Relaxed structures from a DFT study of Sb on Al's site at the coherent twin boundary on (111) in Al (Fm-3m)

They can include metastable forms, forms that only their symmetry keeps from distorting, and reference structures, such as a clean host or a free molecule. Many lattices were held, and may come from another functional. Learned potentials proposed many of the starting structures, and made any amorphous part.

A periodic cell with the fault and a point defect at one site (191 Al and 1 Sb atoms), relaxed in r2SCAN:
192
Lattice="8.4618 -4.8854 0 0 9.7708 0 0 0 36.9409" pbc="T T T"
Al 5.641 -3.257 2.238
Al 8.459 -3.256 2.231
Al 4.231 -0.817 2.231
Al 7.047 -0.812 2.232
Al 2.821 1.628 2.229
Al 5.643 1.629 2.231
Al 1.408 4.073 2.231
Al 4.233 4.073 2.231
Al 7.056 4.074 2.232
Al 0 6.514 2.238
Al 2.821 6.509 2.232
Al 1.41 8.954 2.231
Al 7.057 -4.067 4.545
Al 5.634 -1.626 4.545
Al 8.446 -1.619 4.525
Al 1.409 0.814 4.523
Al 4.232 0.814 4.523
Al 7.046 0.819 4.545
Al 2.821 3.258 4.523
Al 5.657 3.266 4.525
Al 1.409 5.692 4.545
Al 4.232 5.692 4.545
Al 0.007 8.145 4.545
Al 2.821 8.124 4.525
Al 7.034 -2.43 6.846
Al 2.821 -0.053 6.78
Al 8.442 0.009 6.846
Al 1.364 2.469 6.78
Al 4.277 2.469 6.78
Al 7.069 2.456 6.846
Al 5.661 4.894 6.846
Al 1.413 7.306 6.846
Al 4.228 7.306 6.846
Al 0.016 0.009 6.86
Al 5.625 0.009 6.86
Al 2.821 4.867 6.86
Al 5.641 -3.257 9.192
Al 8.382 -3.243 9.192
Al 4.259 -0.89 9.192
Al 7.042 -0.809 9.192
Sb 2.821 1.628 9.192
Al 5.721 1.642 9.192
Al 1.358 4.133 9.192
Al 4.283 4.133 9.192
Al 7.061 4.077 9.192
Al 0 6.514 9.192
Al 2.821 6.503 9.192
Al 1.382 8.88 9.192
Al 7.034 -2.43 11.538
Al 0.016 0.009 11.524
Al 5.625 0.009 11.524
Al 8.442 0.009 11.538
Al 7.069 2.456 11.538
Al 2.821 4.867 11.524
Al 5.661 4.894 11.538
Al 1.413 7.306 11.538
Al 4.228 7.306 11.538
Al 2.821 -0.053 11.604
Al 1.364 2.469 11.604
Al 4.277 2.469 11.604
Al 7.057 -4.067 13.839
Al 5.634 -1.626 13.839
Al 7.046 0.819 13.839
Al 1.409 5.692 13.839
Al 4.232 5.692 13.839
Al 0.007 8.145 13.839
Al 8.446 -1.619 13.858
Al 1.409 0.814 13.86
Al 4.232 0.814 13.86
Al 2.821 3.258 13.86
Al 5.657 3.266 13.858
Al 2.821 8.124 13.858
Al 5.641 -3.257 16.145
Al 0 6.514 16.145
Al 8.459 -3.256 16.152
Al 4.231 -0.817 16.152
Al 7.047 -0.812 16.152
Al 2.821 1.628 16.155
Al 5.643 1.629 16.152
Al 1.408 4.073 16.152
Al 4.233 4.073 16.152
Al 7.056 4.074 16.152
Al 2.821 6.509 16.152
Al 1.41 8.954 16.152
Al 4.231 -2.443 18.452
Al 7.051 -2.443 18.452
Al 0 0 18.451
Al 2.821 -0.001 18.452
Al 5.641 0 18.451
Al 1.409 2.443 18.452
Al 4.232 2.443 18.452
Al 7.052 2.443 18.452
Al -0.001 4.886 18.452
Al 2.821 4.885 18.451
Al 5.642 4.886 18.452
Al 1.41 7.327 18.452
Al 7.051 -4.071 20.751
Al 2.821 -1.629 20.75
Al 5.641 -1.629 20.751
Al 1.41 0.814 20.751
Al 4.231 0.814 20.751
Al 7.052 0.814 20.751
Al -0.001 3.257 20.75
Al 2.821 3.258 20.751
Al 5.642 3.257 20.75
Al 1.41 5.7 20.751
Al 4.231 5.7 20.751
Al 0 8.142 20.751
Al 5.641 -3.257 23.051
Al 1.41 -0.815 23.051
Al 4.231 -0.815 23.051
Al 7.051 -0.814 23.051
Al 0 1.628 23.051
Al 2.821 1.628 23.052
Al 5.642 1.628 23.051
Al 1.41 4.072 23.051
Al 4.231 4.072 23.051
Al 7.052 4.071 23.051
Al 0 6.514 23.051
Al 2.821 6.514 23.051
Al 4.231 -2.443 25.346
Al 7.051 -2.443 25.346
Al -0.001 0 25.346
Al 2.821 0 25.347
Al 5.642 0 25.346
Al 1.41 2.443 25.347
Al 4.231 2.443 25.347
Al 7.052 2.443 25.346
Al 0 4.886 25.346
Al 2.821 4.886 25.346
Al 5.641 4.886 25.346
Al 1.41 7.328 25.346
Al 7.052 -4.071 27.662
Al 2.821 -1.629 27.662
Al 5.641 -1.629 27.662
Al 1.41 0.814 27.662
Al 4.231 0.814 27.662
Al 7.051 0.814 27.662
Al 0 3.257 27.662
Al 2.821 3.257 27.662
Al 5.641 3.257 27.662
Al 1.41 5.7 27.662
Al 4.231 5.7 27.662
Al 0 8.142 27.662
Al 4.231 -2.443 29.978
Al 7.051 -2.443 29.978
Al -0.001 0 29.978
Al 2.821 0 29.978
Al 5.642 0 29.978
Al 1.41 2.443 29.978
Al 4.231 2.443 29.978
Al 7.052 2.443 29.978
Al 0 4.886 29.978
Al 2.821 4.886 29.978
Al 5.641 4.886 29.978
Al 1.41 7.328 29.978
Al 5.641 -3.257 32.274
Al 1.41 -0.815 32.273
Al 4.231 -0.815 32.273
Al 7.051 -0.814 32.274
Al 0 1.628 32.273
Al 2.821 1.628 32.272
Al 5.642 1.628 32.273
Al 1.41 4.072 32.273
Al 4.231 4.072 32.273
Al 7.052 4.071 32.274
Al 0 6.514 32.274
Al 2.821 6.514 32.274
Al 7.051 -4.071 34.573
Al 2.821 -1.629 34.574
Al 5.641 -1.629 34.573
Al 1.41 0.814 34.574
Al 4.231 0.814 34.574
Al 7.052 0.814 34.573
Al -0.001 3.257 34.574
Al 2.821 3.258 34.574
Al 5.642 3.257 34.574
Al 1.41 5.7 34.573
Al 4.231 5.7 34.573
Al 0 8.142 34.573
Al 4.231 -2.443 36.873
Al 7.051 -2.443 36.873
Al 0 0 36.873
Al 2.821 -0.001 36.872
Al 5.641 0 36.873
Al 1.409 2.443 36.872
Al 4.232 2.443 36.872
Al 7.052 2.443 36.873
Al -0.001 4.886 36.873
Al 2.821 4.885 36.873
Al 5.642 4.886 36.873
Al 1.41 7.327 36.873

A periodic cell with the fault and a point defect at one site (191 Al and 1 Sb atoms), relaxed in r2SCAN:
192
Lattice="8.4618 -4.8854 0 0 9.7708 0 0 0 36.9409" pbc="T T T"
Al 5.625 -3.248 2.22
Al 1.411 -0.815 2.219
Al 4.225 -0.81 2.24
Al 7.051 -0.822 2.24
Al 0 1.63 2.219
Al 2.837 1.638 2.22
Al 5.648 1.632 2.24
Al 1.411 4.064 2.24
Al 4.237 4.076 2.24
Al 7.051 4.071 2.219
Al 0 6.495 2.22
Al 2.814 6.517 2.24
Al 7.003 -4.043 4.473
Al 5.623 -1.621 4.547
Al 1.458 0.842 4.473
Al 4.246 0.826 4.547
Al 7.054 0.795 4.547
Al 2.838 3.264 4.547
Al 1.407 5.681 4.547
Al 4.216 5.712 4.547
Al 0 8.087 4.473
Al 2.806 -1.62 4.559
Al 0 3.24 4.559
Al 5.656 3.266 4.559
Sb 0 0 6.838
Al 4.231 -2.443 6.871
Al 7.012 -2.373 6.871
Al 2.901 0 6.871
Al 5.641 0 6.868
Al 4.231 2.443 6.871
Al 7.011 2.373 6.871
Al 1.45 2.512 6.871
Al 0 4.886 6.871
Al 2.821 4.885 6.868
Al 5.561 4.885 6.871
Al 1.451 7.259 6.871
Al 5.656 -3.266 9.202
Al 4.244 -0.824 9.214
Al 7.053 -0.798 9.214
Al 2.805 1.62 9.202
Al 5.626 1.622 9.214
Al 1.408 4.088 9.214
Al 4.218 4.061 9.214
Al 0 6.531 9.202
Al 2.836 6.507 9.214
Al 1.444 -0.834 9.274
Al 0 1.668 9.274
Al 7.017 4.051 9.274
Al 4.235 -2.445 11.539
Al 0 0 11.548
Al 5.641 0 11.541
Al 4.227 2.44 11.539
Al 0 4.89 11.539
Al 2.821 4.885 11.541
Al 7.045 -2.436 11.551
Al 2.83 0.002 11.551
Al 1.417 2.45 11.551
Al 7.049 2.434 11.551
Al 5.632 4.887 11.551
Al 1.413 7.319 11.551
Al 7.052 -4.071 13.846
Al 2.823 -1.63 13.842
Al 5.639 -1.628 13.847
Al 1.41 0.814 13.846
Al 4.232 0.816 13.847
Al 7.052 0.812 13.847
Al 0 3.259 13.842
Al 2.823 3.257 13.847
Al 5.639 3.256 13.842
Al 1.41 5.698 13.847
Al 4.23 5.701 13.847
Al 0 8.142 13.846
Al 5.641 -3.257 16.147
Al 1.411 -0.815 16.146
Al 4.231 -0.814 16.148
Al 7.051 -0.814 16.148
Al 0 1.63 16.146
Al 2.821 1.629 16.147
Al 5.641 1.628 16.148
Al 1.411 4.072 16.148
Al 4.23 4.071 16.148
Al 7.051 4.071 16.146
Al 0 6.513 16.147
Al 2.821 6.513 16.148
Al 4.231 -2.443 18.448
Al 7.051 -2.443 18.447
Al 0 0 18.444
Al 2.821 0 18.447
Al 5.641 0 18.448
Al 1.411 2.443 18.447
Al 4.231 2.443 18.448
Al 7.051 2.442 18.447
Al 0 4.885 18.448
Al 2.821 4.885 18.448
Al 5.641 4.886 18.447
Al 1.41 7.328 18.447
Al 7.052 -4.072 20.745
Al 2.821 -1.629 20.745
Al 5.641 -1.628 20.744
Al 1.41 0.814 20.745
Al 4.231 0.814 20.744
Al 7.051 0.814 20.744
Al 0 3.257 20.745
Al 2.821 3.257 20.744
Al 5.641 3.257 20.745
Al 1.41 5.7 20.744
Al 4.231 5.7 20.744
Al 0 8.143 20.745
Al 5.641 -3.257 23.044
Al 1.41 -0.814 23.046
Al 4.231 -0.815 23.045
Al 7.052 -0.814 23.045
Al 0 1.628 23.046
Al 2.821 1.629 23.044
Al 5.641 1.628 23.045
Al 1.41 4.072 23.045
Al 4.231 4.071 23.045
Al 7.052 4.071 23.046
Al 0 6.513 23.044
Al 2.821 6.514 23.045
Al 4.231 -2.443 25.34
Al 7.051 -2.443 25.34
Al 0 0 25.34
Al 2.821 0 25.34
Al 5.641 0 25.34
Al 1.41 2.443 25.34
Al 4.231 2.443 25.34
Al 7.052 2.443 25.34
Al 0 4.886 25.34
Al 2.821 4.885 25.34
Al 5.641 4.886 25.34
Al 1.41 7.328 25.34
Al 7.051 -4.071 27.655
Al 2.821 -1.629 27.655
Al 5.641 -1.628 27.656
Al 1.41 0.814 27.655
Al 4.231 0.814 27.656
Al 7.051 0.814 27.656
Al 0 3.258 27.655
Al 2.821 3.257 27.656
Al 5.64 3.256 27.655
Al 1.41 5.7 27.656
Al 4.231 5.699 27.656
Al 0 8.142 27.655
Al 4.231 -2.443 29.972
Al 7.051 -2.443 29.972
Al 0 0 29.97
Al 2.821 0 29.972
Al 5.641 0 29.972
Al 1.411 2.443 29.972
Al 4.231 2.443 29.972
Al 7.051 2.442 29.972
Al 0 4.885 29.972
Al 2.821 4.885 29.972
Al 5.641 4.886 29.972
Al 1.41 7.328 29.972
Al 5.641 -3.257 32.267
Al 1.411 -0.815 32.266
Al 4.232 -0.814 32.266
Al 7.051 -0.814 32.266
Al 0 1.629 32.266
Al 2.821 1.629 32.267
Al 5.641 1.628 32.266
Al 1.411 4.072 32.266
Al 4.23 4.071 32.266
Al 7.051 4.071 32.266
Al 0 6.514 32.267
Al 2.821 6.513 32.266
Al 7.05 -4.071 34.569
Al 2.821 -1.629 34.568
Al 5.64 -1.628 34.569
Al 1.411 0.815 34.569
Al 4.232 0.815 34.569
Al 7.051 0.813 34.569
Al 0 3.257 34.568
Al 2.821 3.258 34.569
Al 5.641 3.257 34.568
Al 1.41 5.699 34.569
Al 4.23 5.7 34.569
Al 0 8.141 34.569
Al 4.225 -2.44 36.867
Al 7.05 -2.441 36.867
Al 0 0 36.866
Al 2.823 0 36.867
Al 5.641 0 36.876
Al 1.412 2.444 36.867
Al 4.236 2.446 36.867
Al 7.051 2.441 36.867
Al 0 4.879 36.867
Al 2.821 4.885 36.876
Al 5.639 4.886 36.867
Al 1.411 7.326 36.867

A periodic cell with the fault and a point defect at one site (191 Al and 1 Sb atoms), relaxed in r2SCAN:
192
Lattice="8.4618 -4.8854 0 0 9.7708 0 0 0 36.9409" pbc="T T T"
Al 5.626 -3.245 2.243
Al 8.417 -3.231 2.175
Al 7.034 -0.807 2.243
Al 5.657 1.64 2.243
Al 2.865 1.654 2.175
Al 4.249 4.079 2.243
Al 0.002 6.495 2.243
Al 2.818 6.495 2.243
Al 1.41 8.905 2.175
Al 4.215 -0.805 2.256
Al 1.41 4.053 2.256
Al 7.067 4.08 2.256
Al 5.64 -1.628 4.568
Al 8.421 -1.559 4.568
Sb 1.41 0.814 4.577
Al 4.312 0.815 4.568
Al 7.051 0.814 4.566
Al 8.422 3.187 4.568
Al 2.861 3.327 4.568
Al 5.642 3.257 4.568
Al 1.41 5.699 4.568
Al 4.231 5.7 4.566
Al 6.971 5.7 4.568
Al 2.861 8.072 4.568
Al 4.25 -2.451 6.888
Al 7.067 -2.452 6.875
Al 5.658 -0.012 6.888
Al 4.215 2.434 6.875
Al 7.032 2.434 6.888
Al 0.002 4.906 6.888
Al 2.818 4.906 6.888
Al 5.624 4.873 6.888
Al 1.41 7.346 6.875
Al 2.869 -0.028 6.963
Al 1.41 2.498 6.963
Al 8.414 4.858 6.963
Al 5.646 -3.261 9.21
Al 8.461 -3.256 9.233
Al 4.247 -0.824 9.228
Al 7.057 -0.817 9.21
Al 2.822 1.629 9.233
Al 5.636 1.625 9.21
Al 1.41 4.09 9.228
Al 4.225 4.068 9.21
Al 7.035 4.062 9.228
Al -0.001 6.52 9.21
Al 2.821 6.52 9.21
Al 1.41 8.955 9.233
Al 7.048 -2.441 11.537
Al 2.823 -0.001 11.544
Al 5.644 0.001 11.537
Al 8.459 0.002 11.537
Al 1.41 2.445 11.544
Al 4.234 2.444 11.537
Al 7.051 2.44 11.537
Al 2.823 4.887 11.537
Al 5.638 4.886 11.537
Al 8.459 4.884 11.544
Al 1.41 7.325 11.537
Al 4.232 7.325 11.537
Al 7.051 -4.07 13.836
Al 5.64 -1.628 13.837
Al 8.461 -1.628 13.836
Al 1.41 0.814 13.838
Al 4.232 0.815 13.836
Al 7.051 0.814 13.837
Al 2.822 3.257 13.836
Al 5.642 3.257 13.837
Al 1.41 5.699 13.837
Al 4.231 5.7 13.837
Al 0 8.141 13.836
Al 2.82 8.141 13.836
Al 5.641 -3.257 16.139
Al 1.41 -0.815 16.138
Al 4.23 -0.814 16.138
Al 7.051 -0.814 16.139
Al -0.001 1.629 16.138
Al 2.821 1.629 16.138
Al 5.642 1.628 16.139
Al 1.41 4.071 16.138
Al 4.231 4.072 16.139
Al 7.052 4.071 16.138
Al 0 6.514 16.139
Al 2.821 6.514 16.139
Al 4.231 -2.443 18.438
Al 7.051 -2.442 18.437
Al 0 0 18.438
Al 2.82 0 18.438
Al 5.642 0 18.438
Al 1.41 2.442 18.438
Al 4.232 2.443 18.437
Al 7.051 2.442 18.438
Al 0 4.886 18.438
Al 2.821 4.886 18.438
Al 5.641 4.886 18.438
Al 1.41 7.327 18.437
Al 7.051 -4.071 20.737
Al 2.821 -1.629 20.737
Al 5.641 -1.628 20.737
Al 1.41 0.814 20.737
Al 4.231 0.814 20.737
Al 7.051 0.814 20.737
Al 0 3.257 20.737
Al 2.821 3.257 20.737
Al 5.641 3.257 20.737
Al 1.41 5.7 20.737
Al 4.231 5.7 20.737
Al 0 8.142 20.737
Al 5.641 -3.257 23.038
Al 1.41 -0.815 23.038
Al 4.231 -0.814 23.038
Al 7.051 -0.814 23.038
Al -0.001 1.629 23.038
Al 2.821 1.629 23.038
Al 5.642 1.629 23.038
Al 1.41 4.071 23.038
Al 4.231 4.071 23.038
Al 7.052 4.071 23.038
Al 0 6.513 23.038
Al 2.821 6.513 23.038
Al 4.231 -2.443 25.335
Al 7.051 -2.442 25.335
Al 0 0 25.334
Al 2.82 0 25.334
Al 5.642 0 25.335
Al 1.41 2.442 25.334
Al 4.232 2.443 25.335
Al 7.051 2.442 25.335
Al 0 4.886 25.335
Al 2.821 4.886 25.335
Al 5.641 4.885 25.335
Al 1.41 7.327 25.335
Al 7.052 -4.071 27.651
Al 2.82 -1.628 27.651
Al 5.641 -1.628 27.652
Al 1.41 0.814 27.65
Al 4.231 0.814 27.651
Al 7.051 0.814 27.652
Al 0 3.257 27.651
Al 2.821 3.257 27.651
Al 5.642 3.257 27.652
Al 1.41 5.699 27.652
Al 4.231 5.7 27.652
Al 0 8.142 27.651
Al 4.231 -2.443 29.967
Al 7.051 -2.442 29.968
Al -0.001 0 29.968
Al 2.821 0 29.968
Al 5.642 0 29.967
Al 1.41 2.443 29.968
Al 4.231 2.443 29.968
Al 7.051 2.442 29.967
Al 0 4.886 29.967
Al 2.821 4.886 29.967
Al 5.641 4.886 29.967
Al 1.41 7.328 29.968
Al 5.64 -3.257 32.265
Al 8.46 -3.256 32.264
Al 4.231 -0.814 32.265
Al 7.051 -0.814 32.265
Al 2.822 1.629 32.264
Al 5.642 1.629 32.265
Al 1.41 4.072 32.265
Al 4.232 4.072 32.265
Al 7.051 4.071 32.265
Al 0 6.513 32.265
Al 2.821 6.513 32.265
Al 1.41 8.955 32.264
Al 7.049 -4.07 34.566
Al 5.636 -1.626 34.566
Al 8.46 -1.627 34.566
Al 1.41 0.814 34.564
Al 4.233 0.815 34.566
Al 7.051 0.814 34.574
Al 2.822 3.258 34.566
Al 5.646 3.26 34.566
Al 1.41 5.694 34.566
Al 4.231 5.7 34.574
Al 0 8.14 34.566
Al 2.821 8.14 34.566
Al 4.225 -2.44 36.877
Al 7.037 -2.434 36.86
Al -0.001 0 36.857
Al 2.821 0 36.857
Al 5.635 0.004 36.877
Al 1.41 2.443 36.857
Al 7.058 2.446 36.877
Al 4.245 2.451 36.86
Al -0.001 4.878 36.877
Al 2.821 4.878 36.877
Al 5.647 4.889 36.877
Al 1.41 7.311 36.86

A periodic cell with the fault and a point defect at one site (191 Al and 1 Sb atoms), relaxed in r2SCAN:
192
Lattice="8.4618 -4.8854 0 0 9.7708 0 0 0 36.9409" pbc="T T T"
Al 5.641 -3.257 2.261
Al 8.381 -3.258 2.261
Al 4.272 -0.883 2.261
Al 7.052 -0.815 2.261
Sb 2.821 1.628 2.262
Al 5.722 1.628 2.261
Al 1.371 4.141 2.261
Al 4.27 4.141 2.261
Al 7.051 4.071 2.261
Al 0 6.514 2.261
Al 2.821 6.515 2.261
Al 1.369 8.887 2.261
Al 2.821 -1.61 4.575
Al 5.659 -1.635 4.588
Al 7.066 0.803 4.588
Al 0.016 3.248 4.575
Al 5.626 3.248 4.575
Al 8.444 3.25 4.588
Al 1.413 5.718 4.588
Al 4.228 5.718 4.588
Al 7.037 5.688 4.588
Al 1.365 0.788 4.656
Al 4.276 0.788 4.656
Al 2.821 3.309 4.656
Al 4.232 -2.436 6.889
Al 7.057 -2.447 6.889
Al 2.821 -0.001 6.911
Al 5.656 -0.008 6.908
Al 1.41 2.443 6.911
Al 4.231 2.443 6.911
Al 7.046 2.439 6.889
Al 0.006 4.883 6.889
Al 2.821 4.902 6.908
Al 5.635 4.883 6.889
Al 8.447 4.877 6.908
Al 1.41 7.335 6.889
Al 5.641 -3.257 9.212
Al 8.46 -3.258 9.219
Al 4.233 -0.815 9.219
Al 7.055 -0.816 9.219
Al 2.821 1.628 9.221
Al 5.643 1.627 9.219
Al 1.411 4.073 9.219
Al 4.231 4.073 9.219
Al 7.048 4.069 9.219
Al 0 6.514 9.212
Al 2.821 6.518 9.219
Al 1.408 8.956 9.219
Al 4.232 -2.442 11.536
Al 7.051 -2.444 11.536
Al -0.001 0 11.535
Al 2.821 -0.001 11.536
Al 5.642 0 11.535
Al 1.41 2.443 11.536
Al 4.231 2.443 11.536
Al 7.052 2.442 11.536
Al 0.001 4.886 11.536
Al 2.821 4.886 11.535
Al 5.641 4.886 11.536
Al 1.409 7.328 11.536
Al 7.051 -4.071 13.834
Al 2.821 -1.629 13.833
Al 5.642 -1.629 13.834
Al 1.409 0.814 13.833
Al 4.232 0.814 13.833
Al 7.052 0.814 13.834
Al -0.001 3.257 13.833
Al 2.821 3.258 13.833
Al 5.642 3.257 13.833
Al 1.41 5.701 13.834
Al 4.231 5.701 13.834
Al -0.001 8.142 13.834
Al 5.641 -3.257 16.133
Al 1.41 -0.815 16.134
Al 4.231 -0.815 16.134
Al 7.052 -0.814 16.134
Al 0 1.629 16.134
Al 2.821 1.628 16.135
Al 5.642 1.629 16.134
Al 1.41 4.071 16.134
Al 4.231 4.071 16.134
Al 7.051 4.071 16.134
Al 0 6.514 16.133
Al 2.821 6.514 16.134
Al 4.231 -2.443 18.433
Al 7.051 -2.443 18.433
Al 0 0 18.433
Al 2.821 0 18.433
Al 5.641 0 18.433
Al 1.411 2.443 18.433
Al 4.231 2.443 18.433
Al 7.052 2.443 18.433
Al 0 4.886 18.433
Al 2.821 4.886 18.433
Al 5.641 4.886 18.433
Al 1.41 7.328 18.433
Al 7.051 -4.071 20.731
Al 2.821 -1.629 20.732
Al 5.641 -1.629 20.731
Al 1.41 0.814 20.732
Al 4.231 0.814 20.732
Al 7.052 0.814 20.731
Al 0 3.257 20.732
Al 2.821 3.257 20.732
Al 5.641 3.257 20.732
Al 1.41 5.7 20.731
Al 4.231 5.7 20.731
Al 0 8.142 20.731
Al 5.641 -3.257 23.033
Al 1.41 -0.814 23.033
Al 4.231 -0.814 23.033
Al 7.052 -0.814 23.033
Al 0 1.628 23.033
Al 2.821 1.628 23.032
Al 5.641 1.628 23.033
Al 1.41 4.071 23.033
Al 4.231 4.071 23.033
Al 7.051 4.071 23.033
Al 0 6.514 23.033
Al 2.821 6.514 23.033
Al 4.232 -2.443 25.329
Al 7.051 -2.443 25.329
Al -0.001 0 25.329
Al 2.821 0.001 25.329
Al 5.642 0 25.329
Al 1.411 2.442 25.329
Al 4.23 2.442 25.329
Al 7.052 2.442 25.329
Al 0 4.886 25.329
Al 2.821 4.886 25.329
Al 5.641 4.886 25.329
Al 1.41 7.328 25.329
Al 7.051 -4.071 27.644
Al 2.821 -1.628 27.645
Al 5.641 -1.629 27.644
Al 1.409 0.814 27.646
Al 4.232 0.814 27.646
Al 7.052 0.814 27.644
Al 0 3.257 27.645
Al 2.821 3.258 27.646
Al 5.641 3.257 27.645
Al 1.41 5.7 27.644
Al 4.231 5.7 27.644
Al 0 8.142 27.644
Al 4.231 -2.444 29.962
Al 7.051 -2.442 29.962
Al 0 0 29.963
Al 2.821 -0.001 29.962
Al 5.641 0 29.963
Al 1.41 2.443 29.962
Al 4.231 2.443 29.962
Al 7.052 2.443 29.962
Al -0.001 4.886 29.962
Al 2.821 4.886 29.963
Al 5.642 4.886 29.962
Al 1.41 7.327 29.962
Al 5.641 -3.257 32.266
Al 8.46 -3.257 32.258
Al 4.231 -0.816 32.258
Al 7.047 -0.811 32.258
Al 2.821 1.628 32.256
Al 5.643 1.629 32.258
Al 1.409 4.072 32.258
Al 4.232 4.072 32.258
Al 7.056 4.074 32.258
Al 0 6.514 32.266
Al 2.821 6.508 32.258
Al 1.41 8.955 32.258
Al 7.057 -4.067 34.573
Al 5.635 -1.625 34.573
Al 8.447 -1.62 34.556
Al 1.41 0.814 34.552
Al 4.232 0.814 34.552
Al 7.046 0.818 34.573
Al 2.821 3.258 34.552
Al 5.655 3.265 34.556
Al 1.41 5.693 34.573
Al 4.231 5.693 34.573
Al 0.006 8.145 34.573
Al 2.821 8.126 34.556
Al 2.821 -0.05 36.808
Al 1.367 2.468 36.808
Al 4.275 2.468 36.808
Al 7.037 -2.432 36.877
Al 0.015 0.009 36.889
Al 5.626 0.009 36.889
Al 8.445 0.007 36.877
Al 7.066 2.453 36.877
Al 2.821 4.868 36.889
Al 5.658 4.893 36.877
Al 1.412 7.31 36.877
Al 4.229 7.31 36.877

A periodic cell with the fault and a point defect at one site (191 Al and 1 Sb atoms), relaxed in r2SCAN:
192
Lattice="8.4618 -4.8854 0 0 9.7708 0 0 0 36.9409" pbc="T T T"
Al 5.657 -3.266 2.269
Al 4.246 -0.825 2.281
Al 7.053 -0.795 2.281
Al 2.805 1.62 2.269
Al 5.624 1.621 2.281
Al 1.408 4.09 2.281
Al 4.216 4.06 2.281
Al 0 6.532 2.269
Al 2.838 6.506 2.281
Al 1.455 -0.84 2.351
Al 0 1.68 2.351
Al 7.007 4.045 2.351
Al 7.051 -4.071 4.61
Al 2.835 -1.637 4.607
Al 5.647 -1.631 4.589
Al 1.411 0.815 4.61
Al 4.225 0.81 4.589
Al 7.051 0.821 4.589
Al 5.627 3.249 4.607
Al 0 3.274 4.607
Al 2.815 3.254 4.589
Al 1.411 5.706 4.589
Al 4.236 5.696 4.589
Al 0 8.141 4.61
Al 4.236 -2.446 6.899
Al 7.051 -2.44 6.899
Al 0 0 6.9
Al 2.823 -0.001 6.899
Al 5.641 0 6.891
Al 1.411 2.445 6.899
Al 4.226 2.44 6.899
Al 7.049 2.441 6.899
Al 0 4.891 6.899
Al 2.821 4.885 6.891
Al 5.638 4.885 6.899
Al 1.412 7.326 6.899
Al 5.641 -3.257 9.215
Al 1.411 -0.815 9.215
Al 4.232 -0.815 9.215
Al 7.051 -0.813 9.215
Al 0 1.63 9.215
Al 2.821 1.629 9.215
Al 5.64 1.628 9.215
Al 1.41 4.072 9.215
Al 4.23 4.071 9.215
Al 7.051 4.071 9.215
Al 0 6.514 9.215
Al 2.822 6.513 9.215
Al 4.231 -2.443 11.532
Al 7.051 -2.442 11.533
Al 0 0 11.53
Al 2.821 0 11.533
Al 5.641 0 11.532
Al 1.41 2.443 11.533
Al 4.231 2.443 11.532
Al 7.051 2.442 11.533
Al 0 4.886 11.532
Al 2.821 4.885 11.532
Al 5.641 4.885 11.533
Al 1.411 7.328 11.533
Al 7.052 -4.071 13.828
Al 2.821 -1.629 13.828
Al 5.641 -1.628 13.828
Al 1.41 0.814 13.828
Al 4.231 0.814 13.828
Al 7.052 0.814 13.828
Al 0 3.257 13.828
Al 2.821 3.257 13.828
Al 5.641 3.257 13.828
Al 1.41 5.699 13.828
Al 4.231 5.7 13.828
Al 0 8.143 13.828
Al 5.641 -3.257 16.128
Al 1.411 -0.814 16.129
Al 4.231 -0.814 16.128
Al 7.051 -0.814 16.128
Al 0 1.629 16.129
Al 2.821 1.629 16.128
Al 5.641 1.628 16.128
Al 1.41 4.071 16.128
Al 4.231 4.071 16.128
Al 7.051 4.071 16.129
Al 0 6.513 16.128
Al 2.82 6.514 16.128
Al 4.231 -2.443 18.427
Al 7.052 -2.443 18.427
Al 0 0 18.427
Al 2.82 0 18.427
Al 5.641 0 18.427
Al 1.41 2.443 18.427
Al 4.231 2.443 18.427
Al 7.052 2.443 18.427
Al 0 4.885 18.427
Al 2.821 4.885 18.427
Al 5.641 4.885 18.427
Al 1.41 7.328 18.427
Al 7.051 -4.071 20.725
Al 2.821 -1.629 20.726
Al 5.641 -1.628 20.726
Al 1.411 0.814 20.725
Al 4.231 0.814 20.726
Al 7.051 0.814 20.726
Al 0 3.258 20.726
Al 2.82 3.257 20.726
Al 5.641 3.257 20.726
Al 1.41 5.7 20.726
Al 4.231 5.699 20.726
Al 0 8.142 20.725
Al 5.641 -3.257 23.026
Al 1.41 -0.814 23.026
Al 4.231 -0.814 23.026
Al 7.052 -0.814 23.026
Al 0 1.628 23.026
Al 2.821 1.629 23.026
Al 5.641 1.628 23.026
Al 1.41 4.071 23.026
Al 4.231 4.071 23.026
Al 7.052 4.071 23.026
Al 0 6.513 23.026
Al 2.821 6.514 23.026
Al 4.231 -2.443 25.321
Al 7.051 -2.442 25.321
Al 0 0 25.324
Al 2.821 0 25.321
Al 5.641 0 25.321
Al 1.411 2.443 25.321
Al 4.231 2.443 25.321
Al 7.051 2.442 25.321
Al 0 4.885 25.321
Al 2.821 4.885 25.321
Al 5.641 4.885 25.321
Al 1.41 7.328 25.321
Al 7.051 -4.071 27.639
Al 2.821 -1.629 27.639
Al 5.64 -1.628 27.639
Al 1.411 0.815 27.639
Al 4.232 0.815 27.639
Al 7.051 0.813 27.639
Al 0 3.257 27.639
Al 2.822 3.258 27.639
Al 5.641 3.257 27.639
Al 1.41 5.698 27.639
Al 4.23 5.7 27.639
Al 0 8.141 27.639
Al 4.226 -2.44 29.955
Al 7.049 -2.441 29.955
Al 0 0 29.953
Al 2.823 0.001 29.955
Al 5.641 0 29.963
Al 1.412 2.445 29.955
Al 4.236 2.446 29.955
Al 7.051 2.44 29.955
Al 0 4.88 29.955
Al 2.821 4.885 29.963
Al 5.638 4.886 29.955
Al 1.411 7.325 29.955
Al 5.627 -3.249 32.247
Al 1.411 -0.815 32.244
Al 0 1.629 32.244
Al 2.835 1.637 32.247
Al 7.051 4.071 32.244
Al 0 6.497 32.247
Al 4.225 -0.81 32.264
Al 7.051 -0.821 32.264
Al 5.647 1.631 32.264
Al 1.411 4.064 32.264
Al 4.236 4.075 32.264
Al 2.815 6.517 32.264
Al 7.007 -4.045 34.503
Al 1.455 0.84 34.503
Al 0 8.091 34.503
Al 2.805 -1.62 34.585
Al 5.624 -1.621 34.573
Al 4.246 0.825 34.573
Al 7.053 0.795 34.573
Al 0 3.239 34.585
Al 2.838 3.265 34.573
Al 5.657 3.266 34.585
Al 1.408 5.681 34.573
Al 4.216 5.711 34.573
Al 4.231 -2.443 36.897
Al 7.011 -2.372 36.897
Sb 0 0 36.897
Al 2.902 0 36.897
Al 5.641 0 36.897
Al 4.231 2.443 36.897
Al 7.011 2.372 36.897
Al 1.451 2.513 36.897
Al 0 4.885 36.897
Al 2.821 4.885 36.897
Al 5.56 4.885 36.897
Al 1.451 7.258 36.897
